Relaxed surfaces of ScTiO3 (R-3)

Miller indices refer to the conventional cell with roughly a = 5.2 Å, c = 14.3 Å. A slab's termination, or an adsorbate's site, needn't be the most stable one. Unless it was free, the lattice is the bulk crystal's, which may come from another functional.

A (01-12) slab (24 O, 8 Sc and 8 Ti atoms), relaxed in r2SCAN+U:
40
Lattice="5.2813 0 0 0 11.1059 0 0 0 21.0966" pbc="T T F"
O 1.746 0.509 7.538
O 1.766 6.073 7.545
O 0.862 3.261 7.598
O 0.852 8.804 7.593
Sc 2.531 4.191 7.893
Sc 2.524 9.731 7.89
Ti 0.15 1.379 7.986
Ti 0.155 6.927 7.994
O 4.24 5.41 8.529
O 4.225 10.958 8.521
O 3.69 2.533 8.573
O 3.686 8.092 8.584
Ti 2.651 1.058 9.345
Sc 0.005 3.854 9.398
Ti 2.659 6.604 9.365
Sc 5.269 9.405 9.393
O 0.823 1.854 9.845
O 1.899 4.665 9.826
O 0.823 7.403 9.845
O 1.892 10.221 9.822
O 3.372 0.895 11.293
O 4.45 3.703 11.273
O 3.381 6.44 11.3
O 4.448 9.26 11.276
Sc 5.269 1.699 11.716
Sc 0.006 7.256 11.728
Ti 2.623 4.5 11.773
Ti 2.612 10.058 11.755
O 1.58 3.022 12.549
O 1.585 8.567 12.536
O 1.03 0.143 12.587
O 1.049 5.702 12.598
Ti 5.121 4.172 13.132
Ti 5.115 9.733 13.125
Sc 2.738 1.363 13.222
Sc 2.747 6.931 13.228
O 4.408 2.292 13.52
O 4.419 7.858 13.529
O 3.526 5.046 13.581
O 3.501 10.586 13.573

A (01-12) slab (24 O, 8 Sc and 8 Ti atoms), relaxed in r2SCAN+U:
40
Lattice="5.2813 0 0 0 11.1059 0 0 0 21.0966" pbc="T T F"
O 1.776 0.522 7.544
O 1.784 6.081 7.549
O 0.877 3.272 7.604
O 0.875 8.821 7.599
Sc 2.538 4.208 7.912
Sc 2.537 9.754 7.907
Ti 0.176 1.391 7.987
Ti 0.174 6.943 7.989
O 4.254 5.425 8.544
O 4.248 10.975 8.539
O 3.706 2.556 8.575
O 3.705 8.113 8.572
Ti 2.684 1.07 9.362
Sc 5.28 3.857 9.412
Ti 2.687 6.623 9.367
Sc 5.276 9.409 9.408
O 0.844 1.85 9.837
O 0.843 7.405 9.836
O 1.903 4.675 9.867
O 1.902 10.23 9.862
O 3.395 0.954 11.28
O 4.473 3.703 11.273
O 3.397 6.506 11.28
O 4.471 9.255 11.27
Sc 0.027 1.676 11.704
Sc 0.029 7.23 11.702
Ti 2.591 4.508 11.774
Ti 2.591 10.062 11.769
O 1.545 2.919 12.54
O 1.546 8.473 12.535
O 0.976 0.099 12.613
O 0.976 5.653 12.616
Ti 5.103 4.097 13.115
Ti 5.102 9.65 13.113
Sc 2.734 1.386 13.194
Sc 2.735 6.941 13.194
O 3.415 5.041 13.496
O 3.411 10.592 13.494
O 4.421 2.338 13.572
O 4.423 7.895 13.571

A (01-12) slab (24 O, 8 Sc and 8 Ti atoms), relaxed in r2SCAN+U:
40
Lattice="5.2813 0 0 0 11.1059 0 0 0 21.0966" pbc="T T F"
O 0.873 3.223 6.294
O 0.872 8.776 6.295
O 1.866 0.517 6.378
O 1.866 6.07 6.379
Ti 0.18 1.461 6.739
Sc 2.547 4.182 6.676
Ti 0.18 7.013 6.739
Sc 2.547 9.736 6.676
O 3.739 2.648 7.316
O 4.306 5.462 7.25
O 3.738 8.201 7.315
O 4.306 11.015 7.25
Ti 2.704 1.068 8.101
Ti 2.704 6.621 8.101
Sc 5.248 3.879 8.165
Sc 5.248 9.432 8.164
O 0.814 1.852 8.579
O 1.887 4.611 8.62
O 0.814 7.405 8.58
O 1.887 10.164 8.62
O 3.385 0.944 9.98
O 4.458 3.703 10.02
O 3.384 6.497 9.98
O 4.458 9.257 10.02
Sc 0.024 1.676 10.434
Sc 0.024 7.229 10.435
Ti 2.568 4.487 10.499
Ti 2.568 10.04 10.498
O 0.965 0.093 11.35
O 1.532 2.907 11.283
O 0.964 5.645 11.35
O 1.533 8.46 11.284
Sc 2.725 1.373 11.924
Ti 5.092 4.095 11.861
Sc 2.726 6.926 11.924
Ti 5.092 9.648 11.86
O 3.404 5.038 12.222
O 3.404 10.59 12.221
O 4.399 2.331 12.305
O 4.399 7.885 12.304

A (01-12) slab with OH added as an adsorbate (1 H, 25 O, 8 Sc and 8 Ti atoms, net moment 1 μB), relaxed in r2SCAN+U with the first 12 atoms held:
42
Lattice="5.2813 0 0 0 11.1059 0 0 0 21.0966" pbc="T T F"
O 0.873 3.223 6.294
O 0.872 8.776 6.295
O 1.866 0.517 6.378
O 1.866 6.07 6.379
Ti 0.18 1.461 6.739
Sc 2.547 4.182 6.676
Ti 0.18 7.013 6.739
Sc 2.547 9.736 6.676
O 3.739 2.648 7.316
O 4.306 5.462 7.25
O 3.738 8.201 7.315
O 4.306 11.015 7.25
Ti 2.698 1.072 8.098
Ti 2.703 6.624 8.093
Sc 5.244 3.883 8.183
Sc 5.246 9.43 8.168
O 0.808 1.857 8.583
O 1.902 4.605 8.616
O 0.811 7.401 8.583
O 1.887 10.16 8.621
O 3.362 0.955 9.986
O 4.494 3.722 10.041
O 3.385 6.491 9.97
O 4.453 9.251 10.019
Sc 5.271 1.713 10.43
Sc 0.027 7.193 10.439
Ti 2.619 4.469 10.458
Ti 2.563 10.038 10.498
O 0.956 0.105 11.345
O 1.512 2.95 11.3
O 1.023 5.603 11.306
O 1.539 8.438 11.291
Sc 2.7 1.371 11.926
Sc 2.724 6.896 11.92
Ti 5.093 9.642 11.851
Ti 5.203 4.108 12.104
O 3.574 5.007 12.167
O 3.408 10.602 12.214
O 4.383 2.356 12.261
O 4.39 7.872 12.283
O 0.576 4.31 13.822
H 0.02 4.092 14.573

A (01-12) slab with OH added as an adsorbate (1 H, 25 O, 8 Sc and 8 Ti atoms, net moment 1 μB), relaxed in r2SCAN+U with the first 12 atoms held:
42
Lattice="5.2813 0 0 0 11.1059 0 0 0 21.0966" pbc="T T F"
O 0.873 3.223 6.294
O 0.872 8.776 6.295
O 1.866 0.517 6.378
O 1.866 6.07 6.379
Ti 0.18 1.461 6.739
Sc 2.547 4.182 6.676
Ti 0.18 7.013 6.739
Sc 2.547 9.736 6.676
O 3.739 2.648 7.316
O 4.306 5.462 7.25
O 3.738 8.201 7.315
O 4.306 11.015 7.25
Ti 2.699 1.079 8.096
Ti 2.695 6.607 8.098
Sc 5.261 3.893 8.168
Sc 5.244 9.429 8.166
O 0.805 1.862 8.585
O 1.898 4.601 8.582
O 0.808 7.4 8.587
O 1.888 10.162 8.625
O 3.371 0.97 9.987
O 4.469 3.77 10.039
O 3.377 6.469 10
O 4.455 9.253 10.02
Sc 5.279 1.735 10.431
Sc 0.036 7.198 10.446
Ti 2.653 4.476 10.479
Ti 2.566 10.048 10.496
O 0.961 0.129 11.342
O 1.542 2.988 11.282
O 1.053 5.609 11.296
O 1.549 8.445 11.296
Ti 5.099 9.654 11.849
Sc 2.71 1.382 11.932
Sc 2.735 6.901 11.942
Ti 5.201 4.134 12.14
O 4.394 2.371 12.248
O 3.413 10.616 12.213
O 3.63 5.039 12.272
O 4.404 7.889 12.289
O 0.651 4.283 13.833
H 0.055 4.33 14.585

A (01-12) slab with O added as an adsorbate (25 O, 8 Sc and 8 Ti atoms), relaxed in r2SCAN+U with the first 12 atoms held:
41
Lattice="5.2813 0 0 0 11.1059 0 0 0 21.0966" pbc="T T F"
O 0.873 3.223 6.294
O 0.872 8.776 6.295
O 1.866 0.517 6.378
O 1.866 6.07 6.379
Ti 0.18 1.461 6.739
Sc 2.547 4.182 6.676
Ti 0.18 7.013 6.739
Sc 2.547 9.736 6.676
O 3.739 2.648 7.316
O 4.306 5.462 7.25
O 3.738 8.201 7.315
O 4.306 11.015 7.25
Ti 2.692 1.126 8.103
Ti 2.716 6.62 8.126
Sc 0.01 3.958 8.19
Sc 5.261 9.401 8.186
O 0.958 1.822 8.551
O 1.932 4.601 8.599
O 0.822 7.417 8.58
O 1.931 10.24 8.578
O 3.369 0.989 9.873
O 4.487 3.676 9.92
O 3.418 6.521 9.951
O 4.471 9.297 10.004
Sc 0.001 1.794 10.484
Ti 2.711 4.495 10.514
Sc 0.06 7.181 10.48
Ti 2.597 10.082 10.5
O 0.993 0.137 11.319
O 1.553 2.96 11.284
O 1.105 5.658 11.295
O 1.584 8.481 11.261
Ti 5.139 9.672 11.834
Sc 2.705 1.426 12.004
Sc 2.751 6.902 11.976
O 3.629 5.074 12.131
O 4.394 2.336 12.23
O 3.447 10.655 12.163
Ti 0.077 4.15 12.297
O 4.432 7.918 12.261
O 0.663 4.306 13.813

A (01-12) slab with O added as an adsorbate (25 O, 8 Sc and 8 Ti atoms, net moment 2 μB), relaxed in r2SCAN+U with the first 12 atoms held:
41
Lattice="5.2813 0 0 0 11.1059 0 0 0 21.0966" pbc="T T F"
O 0.873 3.223 6.294
O 0.872 8.776 6.295
O 1.866 0.517 6.378
O 1.866 6.07 6.379
Ti 0.18 1.461 6.739
Sc 2.547 4.182 6.676
Ti 0.18 7.013 6.739
Sc 2.547 9.736 6.676
O 3.739 2.648 7.316
O 4.306 5.462 7.25
O 3.738 8.201 7.315
O 4.306 11.015 7.25
Ti 2.703 1.071 8.106
Ti 2.697 6.623 8.104
Sc 5.254 3.886 8.152
Sc 5.247 9.429 8.174
O 0.81 1.872 8.581
O 1.907 4.604 8.635
O 0.806 7.401 8.583
O 1.889 10.162 8.621
O 4.304 3.696 9.93
O 3.375 0.943 9.989
O 3.36 6.462 9.98
O 4.455 9.255 10.02
Sc 5.27 1.717 10.44
Sc 0.025 7.185 10.447
Ti 2.684 4.449 10.473
Ti 2.566 10.047 10.499
O 1.595 3.024 11.201
O 1.09 5.621 11.226
O 0.966 0.126 11.337
O 1.544 8.442 11.293
Ti 5.107 9.647 11.851
Sc 2.745 1.376 11.97
Sc 2.71 6.905 11.989
O 3.546 5.028 12.094
O 4.428 2.331 12.221
O 3.415 10.608 12.215
Ti 0.028 4.145 12.26
O 4.399 7.875 12.271
O 0.616 4.362 13.764

A (01-12) slab with O2H added as an adsorbate (1 H, 26 O, 8 Sc and 8 Ti atoms, net moment 1 μB), relaxed in r2SCAN+U with the first 12 atoms held:
43
Lattice="5.2813 0 0 0 11.1059 0 0 0 21.0966" pbc="T T F"
O 0.873 3.223 6.294
O 0.872 8.776 6.295
O 1.866 0.517 6.378
O 1.866 6.07 6.379
Ti 0.18 1.461 6.739
Sc 2.547 4.182 6.676
Ti 0.18 7.013 6.739
Sc 2.547 9.736 6.676
O 3.739 2.648 7.316
O 4.306 5.462 7.25
O 3.738 8.201 7.315
O 4.306 11.015 7.25
Ti 2.694 1.069 8.109
Ti 2.709 6.63 8.096
Sc 5.252 3.872 8.171
Sc 5.247 9.435 8.17
O 0.79 1.849 8.567
O 1.904 4.612 8.619
O 0.812 7.4 8.586
O 1.883 10.157 8.625
O 3.333 0.952 9.968
O 3.403 6.518 9.975
O 4.474 9.274 10.035
O 4.513 3.724 10.07
Sc 5.234 1.636 10.399
Sc 0.053 7.23 10.449
Ti 2.628 4.475 10.452
Ti 2.575 10.094 10.52
O 1.521 2.923 11.1
O 1.558 8.459 11.303
O 0.956 0.117 11.386
O 1.057 5.632 11.363
Sc 2.753 6.93 11.923
Ti 5.086 9.659 11.881
Ti 5.234 4.085 11.959
Sc 2.609 1.442 12.075
O 3.627 5.019 12.149
O 3.418 10.661 12.223
O 4.397 2.309 12.253
O 4.417 7.889 12.305
H 0.281 1.939 13.332
O 0.927 3.67 13.572
O 1.17 2.247 13.703

A (01-12) slab with O2H added as an adsorbate (1 H, 26 O, 8 Sc and 8 Ti atoms, net moment 1 μB), relaxed in r2SCAN+U with the first 12 atoms held:
43
Lattice="5.2813 0 0 0 11.1059 0 0 0 21.0966" pbc="T T F"
O 0.873 3.223 6.294
O 0.872 8.776 6.295
O 1.866 0.517 6.378
O 1.866 6.07 6.379
Ti 0.18 1.461 6.739
Sc 2.547 4.182 6.676
Ti 0.18 7.013 6.739
Sc 2.547 9.736 6.676
O 3.739 2.648 7.316
O 4.306 5.462 7.25
O 3.738 8.201 7.315
O 4.306 11.015 7.25
Ti 2.695 1.08 8.098
Ti 2.704 6.618 8.105
Sc 5.247 3.875 8.173
Sc 5.245 9.434 8.17
O 0.797 1.855 8.583
O 1.889 4.61 8.63
O 0.812 7.406 8.583
O 1.902 10.144 8.594
O 3.35 0.928 9.965
O 4.447 3.706 10.023
O 3.379 6.516 9.994
O 4.52 9.277 10.059
Sc 5.247 1.647 10.431
Sc 0.025 7.243 10.434
Ti 2.61 10.033 10.428
Ti 2.551 4.474 10.517
O 1.001 0.045 11.196
O 1.511 2.88 11.309
O 1.541 8.489 11.287
O 0.959 5.648 11.364
Ti 5.078 4.068 11.869
Sc 2.731 6.931 11.931
Sc 2.635 1.317 11.997
Ti 5.191 9.678 12.017
O 3.571 10.545 12.138
O 3.407 5.055 12.224
O 4.331 2.312 12.278
O 4.433 7.927 12.293
O 0.734 10.174 13.688
O 1.551 0.244 13.887
H 2.272 10.946 14.388

A (01-12) slab with O2H added as an adsorbate (1 H, 26 O, 8 Sc and 8 Ti atoms, net moment 1 μB), relaxed in r2SCAN+U with the first 12 atoms held:
43
Lattice="5.2813 0 0 0 11.1059 0 0 0 21.0966" pbc="T T F"
O 0.873 3.223 6.294
O 0.872 8.776 6.295
O 1.866 0.517 6.378
O 1.866 6.07 6.379
Ti 0.18 1.461 6.739
Sc 2.547 4.182 6.676
Ti 0.18 7.013 6.739
Sc 2.547 9.736 6.676
O 3.739 2.648 7.316
O 4.306 5.462 7.25
O 3.738 8.201 7.315
O 4.306 11.015 7.25
Ti 2.695 1.08 8.1
Ti 2.704 6.618 8.105
Sc 5.247 3.875 8.173
Sc 5.245 9.435 8.169
O 0.796 1.855 8.584
O 1.889 4.612 8.631
O 0.813 7.404 8.582
O 1.903 10.142 8.593
O 3.348 0.932 9.964
O 4.446 3.709 10.024
O 3.38 6.517 9.994
O 4.522 9.275 10.059
Sc 5.246 1.649 10.433
Sc 0.028 7.242 10.434
Ti 2.607 10.033 10.427
Ti 2.55 4.476 10.518
O 1.001 0.047 11.192
O 1.512 2.881 11.311
O 1.539 8.487 11.284
O 0.96 5.649 11.367
Ti 5.079 4.072 11.869
Sc 2.735 6.936 11.931
Sc 2.634 1.319 12.005
Ti 5.19 9.68 12.008
O 3.571 10.552 12.125
O 3.408 5.058 12.226
O 4.327 2.317 12.281
O 4.437 7.93 12.298
O 0.763 10.185 13.677
O 1.411 0.367 13.827
H 1.868 0.211 14.662

A (01-12) slab with O2H added as an adsorbate (1 H, 26 O, 8 Sc and 8 Ti atoms, net moment 1 μB), relaxed in r2SCAN+U with the first 12 atoms held:
43
Lattice="5.2813 0 0 0 11.1059 0 0 0 21.0966" pbc="T T F"
O 0.873 3.223 6.294
O 0.872 8.776 6.295
O 1.866 0.517 6.378
O 1.866 6.07 6.379
Ti 0.18 1.461 6.739
Sc 2.547 4.182 6.676
Ti 0.18 7.013 6.739
Sc 2.547 9.736 6.676
O 3.739 2.648 7.316
O 4.306 5.462 7.25
O 3.738 8.201 7.315
O 4.306 11.015 7.25
Ti 2.694 1.055 8.095
Ti 2.698 6.63 8.1
Sc 5.243 3.878 8.166
Sc 5.26 9.442 8.173
O 0.807 1.849 8.584
O 1.887 4.607 8.626
O 0.803 7.414 8.582
O 1.902 10.149 8.577
O 3.373 0.908 9.995
O 4.451 3.695 10.022
O 3.373 6.514 9.987
O 4.481 9.321 10.061
Sc 0.02 1.649 10.434
Sc 0.005 7.277 10.436
Ti 2.561 4.494 10.498
Ti 2.642 10.019 10.472
O 1.037 0.041 11.233
O 1.538 2.887 11.298
O 0.959 5.669 11.347
O 1.559 8.53 11.26
Sc 2.711 1.337 11.936
Ti 5.094 4.093 11.853
Sc 2.72 6.934 11.942
Ti 5.186 9.708 12.114
O 3.41 5.055 12.215
O 4.406 7.914 12.235
O 4.388 2.32 12.293
O 3.6 10.586 12.285
O 0.574 9.468 13.879
O 0.678 10.923 13.936
H 5.15 0.056 14.413

A (01-12) slab with O2H added as an adsorbate (1 H, 26 O, 8 Sc and 8 Ti atoms, net moment 1 μB), relaxed in r2SCAN+U with the first 12 atoms held:
43
Lattice="5.2813 0 0 0 11.1059 0 0 0 21.0966" pbc="T T F"
O 0.873 3.223 6.294
O 0.872 8.776 6.295
O 1.866 0.517 6.378
O 1.866 6.07 6.379
Ti 0.18 1.461 6.739
Sc 2.547 4.182 6.676
Ti 0.18 7.013 6.739
Sc 2.547 9.736 6.676
O 3.739 2.648 7.316
O 4.306 5.462 7.25
O 3.738 8.201 7.315
O 4.306 11.015 7.25
Ti 2.698 1.071 8.098
Ti 2.705 6.62 8.092
Sc 5.243 3.882 8.193
Sc 5.246 9.43 8.167
O 0.802 1.855 8.577
O 1.896 4.607 8.607
O 0.818 7.402 8.579
O 1.887 10.16 8.62
O 3.369 0.952 9.981
O 3.398 6.473 9.976
O 4.46 9.25 10.017
O 4.495 3.739 10.075
Sc 0 1.702 10.426
Sc 0.042 7.183 10.435
Ti 2.623 4.465 10.45
Ti 2.572 10.036 10.493
O 1.528 2.914 11.209
O 1.016 5.588 11.302
O 1.549 8.434 11.282
O 0.967 0.1 11.351
Sc 2.706 1.362 11.931
Sc 2.739 6.901 11.91
Ti 5.103 9.633 11.853
Ti 5.221 4.079 12.142
O 3.481 4.965 12.231
O 3.42 10.602 12.204
O 4.405 2.354 12.288
O 4.408 7.861 12.271
H 2.148 4.345 13.392
O 1.371 3.805 13.699
O 0.273 4.739 13.891

A (01-12) slab with O2H added as an adsorbate (1 H, 26 O, 8 Sc and 8 Ti atoms, net moment 1 μB), relaxed in r2SCAN+U with the first 12 atoms held:
43
Lattice="5.2813 0 0 0 11.1059 0 0 0 21.0966" pbc="T T F"
O 0.873 3.223 6.294
O 0.872 8.776 6.295
O 1.866 0.517 6.378
O 1.866 6.07 6.379
Ti 0.18 1.461 6.739
Sc 2.547 4.182 6.676
Ti 0.18 7.013 6.739
Sc 2.547 9.736 6.676
O 3.739 2.648 7.316
O 4.306 5.462 7.25
O 3.738 8.201 7.315
O 4.306 11.015 7.25
Ti 2.696 1.077 8.101
Ti 2.695 6.609 8.101
Sc 5.271 3.888 8.159
Sc 5.244 9.433 8.167
O 0.793 1.853 8.569
O 1.901 4.613 8.578
O 0.802 7.398 8.593
O 1.882 10.159 8.628
O 3.347 0.961 9.968
O 3.373 6.468 10.017
O 4.461 9.272 10.032
O 4.517 3.76 10.072
Sc 5.233 1.666 10.388
Ti 2.652 4.456 10.485
Sc 0.041 7.229 10.454
Ti 2.569 10.098 10.51
O 1.581 2.98 11.086
O 1.549 8.466 11.307
O 0.954 0.146 11.373
O 1.053 5.637 11.35
Ti 5.085 9.673 11.87
Ti 5.19 4.126 11.987
Sc 2.739 6.935 11.957
Sc 2.621 1.437 12.073
O 4.406 2.324 12.234
O 3.413 10.672 12.224
O 3.664 5.077 12.267
O 4.405 7.913 12.304
H 0.292 1.948 13.317
O 0.915 3.684 13.579
O 1.18 2.26 13.679

A (01-12) slab (24 O, 8 Sc and 8 Ti atoms), relaxed in r2SCAN+U with the first 12 atoms held:
40
Lattice="5.2813 0 0 0 11.1059 0 0 0 21.0966" pbc="T T F"
O 0.873 3.223 6.294
O 0.872 8.776 6.295
O 1.866 0.517 6.378
O 1.866 6.07 6.379
Ti 0.18 1.461 6.739
Sc 2.547 4.182 6.676
Ti 0.18 7.013 6.739
Sc 2.547 9.736 6.676
O 3.739 2.648 7.316
O 4.306 5.462 7.25
O 3.738 8.201 7.315
O 4.306 11.015 7.25
Ti 2.697 1.076 8.099
Ti 2.7 6.607 8.098
Sc 5.259 3.882 8.16
Sc 5.245 9.434 8.16
O 0.805 1.861 8.587
O 1.889 4.613 8.593
O 0.816 7.403 8.581
O 1.885 10.161 8.615
O 3.373 0.942 9.978
O 4.445 3.724 10.027
O 3.391 6.446 10.002
O 4.456 9.248 10.018
Sc 0.045 7.236 10.439
Sc 5.266 1.704 10.45
Ti 2.603 4.484 10.509
Ti 2.567 10.048 10.488
O 0.96 0.111 11.332
O 1.561 3.007 11.291
O 1.045 5.676 11.34
O 1.553 8.46 11.286
Sc 2.724 1.366 11.94
Ti 5.11 4.166 11.883
Sc 2.747 6.921 11.938
Ti 5.099 9.66 11.852
O 3.403 10.589 12.217
O 4.383 2.293 12.263
O 3.514 5.044 12.318
O 4.42 7.892 12.302

A (01-12) slab with H added as an adsorbate (1 H, 24 O, 8 Sc and 8 Ti atoms, net moment 1 μB), relaxed in r2SCAN+U with the first 12 atoms held:
41
Lattice="5.2813 0 0 0 11.1059 0 0 0 21.0966" pbc="T T F"
O 0.873 3.223 6.294
O 0.872 8.776 6.295
O 1.866 0.517 6.378
O 1.866 6.07 6.379
Ti 0.18 1.461 6.739
Sc 2.547 4.182 6.676
Ti 0.18 7.013 6.739
Sc 2.547 9.736 6.676
O 3.739 2.648 7.316
O 4.306 5.462 7.25
O 3.738 8.201 7.315
O 4.306 11.015 7.25
Ti 2.703 1.075 8.097
Ti 2.692 6.605 8.102
Sc 5.259 3.893 8.162
Sc 5.244 9.427 8.166
O 0.812 1.857 8.581
O 1.894 4.604 8.585
O 0.803 7.398 8.588
O 1.889 10.16 8.626
O 3.375 0.959 9.989
O 4.459 3.743 10.017
O 3.366 6.452 10.011
O 4.455 9.253 10.021
Sc 0.002 1.719 10.42
Sc 0.024 7.199 10.448
Ti 2.637 4.458 10.481
Ti 2.565 10.042 10.497
O 0.963 0.125 11.345
O 1.56 2.98 11.256
O 1.022 5.604 11.311
O 1.542 8.44 11.3
Sc 2.715 1.375 11.94
Ti 5.099 9.649 11.854
Sc 2.721 6.893 11.958
Ti 5.162 4.129 12.093
O 4.413 2.368 12.248
O 3.412 10.616 12.214
O 3.612 5.04 12.287
O 4.389 7.891 12.281
H 0.681 4.232 13.635

A (01-12) slab with H added as an adsorbate (1 H, 24 O, 8 Sc and 8 Ti atoms, net moment 1 μB), relaxed in r2SCAN+U with the first 12 atoms held:
41
Lattice="5.2813 0 0 0 11.1059 0 0 0 21.0966" pbc="T T F"
O 0.873 3.223 6.294
O 0.872 8.776 6.295
O 1.866 0.517 6.378
O 1.866 6.07 6.379
Ti 0.18 1.461 6.739
Sc 2.547 4.182 6.676
Ti 0.18 7.013 6.739
Sc 2.547 9.736 6.676
O 3.739 2.648 7.316
O 4.306 5.462 7.25
O 3.738 8.201 7.315
O 4.306 11.015 7.25
Ti 2.702 1.049 8.1
Ti 2.698 6.631 8.103
Sc 5.245 3.88 8.165
Sc 5.256 9.435 8.165
O 0.825 1.85 8.582
O 1.888 4.61 8.617
O 0.798 7.416 8.593
O 1.878 10.169 8.575
O 3.417 0.912 10.031
O 4.459 3.687 10.017
O 3.382 6.499 9.99
O 4.412 9.314 10.018
Sc 0.061 1.643 10.44
Ti 2.677 10.029 10.433
Ti 2.577 4.508 10.483
Sc 5.28 7.292 10.461
O 1.125 0.09 11.296
O 1.556 2.912 11.285
O 0.956 5.666 11.34
O 1.585 8.489 11.266
Ti 5.103 4.104 11.844
Sc 2.732 1.426 11.922
Sc 2.719 6.916 11.958
O 3.404 5.018 12.218
Ti 0.046 9.618 12.153
O 4.446 2.305 12.289
O 4.384 7.878 12.315
O 3.457 10.557 12.513
H 2.909 10.073 13.148

A (01-12) slab with H added as an adsorbate (1 H, 24 O, 8 Sc and 8 Ti atoms, net moment 1 μB), relaxed in r2SCAN+U with the first 12 atoms held:
41
Lattice="5.2813 0 0 0 11.1059 0 0 0 21.0966" pbc="T T F"
O 0.873 3.223 6.294
O 0.872 8.776 6.295
O 1.866 0.517 6.378
O 1.866 6.07 6.379
Ti 0.18 1.461 6.739
Sc 2.547 4.182 6.676
Ti 0.18 7.013 6.739
Sc 2.547 9.736 6.676
O 3.739 2.648 7.316
O 4.306 5.462 7.25
O 3.738 8.201 7.315
O 4.306 11.015 7.25
Ti 2.705 1.075 8.075
Ti 2.703 6.594 8.118
Sc 5.259 3.904 8.174
Sc 5.247 9.425 8.153
O 0.826 1.844 8.582
O 1.881 4.607 8.596
O 0.821 7.414 8.579
O 1.884 10.173 8.624
O 3.37 0.958 9.972
O 4.5 3.619 10.046
O 3.421 6.482 9.996
O 4.455 9.283 10.018
Sc 5.278 1.726 10.375
Sc 0.039 7.25 10.434
Ti 2.573 10.029 10.487
Ti 2.614 4.484 10.57
O 1.543 8.501 11.293
O 0.931 0.138 11.383
O 1.459 2.921 11.409
O 1.015 5.748 11.379
Sc 2.613 1.329 11.839
Ti 5.119 4.249 11.88
Sc 2.731 6.923 11.928
Ti 5.076 9.643 11.866
O 3.401 10.617 12.229
O 4.411 7.92 12.318
O 3.498 5.088 12.369
O 4.346 2.261 12.47
H 4.887 1.771 13.093

A (01-12) slab with CO added as an adsorbate (1 C, 49 O, 16 Sc and 16 Ti atoms), relaxed in r2SCAN+U with the first 24 atoms held:
82
Lattice="10.5625 0 0 0 11.1059 0 0 0 21.0966" pbc="T T F"
O 0.855 3.214 6.294
O 6.128 3.207 6.282
O 1.756 6.073 6.269
O 0.909 8.824 6.337
O 6.112 8.761 6.294
O 1.869 0.531 6.381
O 7.139 0.491 6.374
O 7.125 6.043 6.363
Sc 2.531 4.193 6.622
Ti 5.46 1.454 6.745
Sc 7.824 4.139 6.687
Ti 0.15 6.951 6.716
Ti 5.465 6.988 6.723
Sc 7.823 9.697 6.669
Sc 2.557 9.754 6.655
Ti 0.167 1.443 6.758
O 4.263 5.469 7.23
O 9.012 2.613 7.34
O 3.72 2.655 7.294
O 9.529 5.403 7.271
O 9.031 8.135 7.264
O 4.311 11.002 7.26
O 9.578 10.991 7.257
O 3.689 8.13 7.367
Ti 7.953 1.026 8.116
Ti 2.718 1.072 8.122
Sc 5.232 3.89 8.135
Ti 2.639 6.65 8.08
Ti 7.96 6.576 8.076
Sc 0.006 9.387 8.113
Sc 10.547 3.875 8.156
Sc 5.263 9.438 8.175
O 6.081 7.419 8.55
O 0.834 1.857 8.583
O 6.059 1.859 8.605
O 7.133 4.569 8.551
O 1.949 4.669 8.607
O 0.788 7.372 8.617
O 7.172 10.121 8.6
O 1.887 10.179 8.633
O 8.686 6.342 9.861
O 8.637 0.878 10.014
O 3.391 0.965 10.014
O 4.363 3.743 9.995
O 9.755 3.663 10.006
O 3.354 6.502 10.017
O 9.688 9.245 10.013
O 4.447 9.293 10.023
Sc 10.557 1.644 10.423
Ti 7.922 4.523 10.429
Sc 5.289 7.265 10.381
Sc 5.304 1.783 10.511
Ti 2.756 4.494 10.518
Sc 10.449 7.098 10.487
Ti 2.529 10.073 10.514
Ti 7.828 9.961 10.556
O 6.299 5.68 11.037
O 1.649 3.049 11.202
O 0.926 0.066 11.344
O 6.283 0.112 11.347
O 6.899 3.028 11.303
O 1.102 5.668 11.299
O 1.435 8.503 11.349
O 6.856 8.502 11.285
Ti 10.456 4.138 11.827
Ti 10.256 9.563 11.787
Sc 2.72 6.998 11.922
Ti 5.072 9.69 11.872
Sc 2.774 1.411 11.971
Sc 8.037 1.399 11.966
O 9.734 2.277 12.233
O 3.503 5.097 12.16
O 8.903 5.1 12.208
O 3.393 10.617 12.239
O 4.419 2.36 12.297
Ti 5.374 4.303 12.251
O 4.442 7.907 12.278
O 9.584 7.906 12.267
O 8.791 10.598 12.275
Sc 7.645 6.654 12.38
C 6.265 5.246 13.741
O 6.888 6.133 14.343
